Relaxed crystal structures

Sc7Ge2Te2 (Imm2), relaxed in PBEsol:
{"group": "Imm2", "cell": {"a": 3.971, "b": 13.694, "c": 8.75}, "sites": [["Sc", "2a", 0, 0, 0], ["Sc", "4d", 0, 0.13, 0.4015], ["Sc", "4d", 0, 0.3153, 0.6164], ["Sc", "4d", 0, 0.3501, 0.2418], ["Ge", "4d", 0, 0.2326, 0.9227], ["Te", "2a", 0, 0, 0.6599], ["Te", "2b", 0, 0.5, 0.7593]]}

Sc5Si2Te2 (Cmce), no spin, relaxed in r2SCAN:
{"group": "Cmce", "cell": {"a": 14.342, "b": 7.316, "c": 7.337}, "sites": [["Sc", "4a", 0, 0, 0], ["Sc", "16g", 0.1219, 0.164, 0.3342], ["Si", "8f", 0, 0.132, 0.63], ["Te", "8d", 0.2058, 0, 0]]}

Sc7Ge2Te2 (C2/m), relaxed in r2SCAN:
{"group": "C2/m", "cell": {"a": 16.329, "b": 3.949, "c": 15.715, "beta": 105.19}, "sites": [["Sc", "2a", 0, 0, 0], ["Sc", "2d", 0, 0.5, 0.5], ["Sc", "4i", 0.3269, 0, 0.9652], ["Sc", "4i", 0.501, 0, 0.154], ["Sc", "4i", 0.3037, 0, 0.1798], ["Sc", "4i", 0.7009, 0, 0.2749], ["Sc", "4i", 0.9241, 0, 0.3164], ["Sc", "4i", 0.8379, 0, 0.5313], ["Ge", "4i", 0.8762, 0, 0.1044], ["Ge", "4i", 0.1308, 0, 0.1496], ["Te", "4i", 0.3186, 0, 0.3854], ["Te", "4i", 0.5613, 0, 0.3464]]}
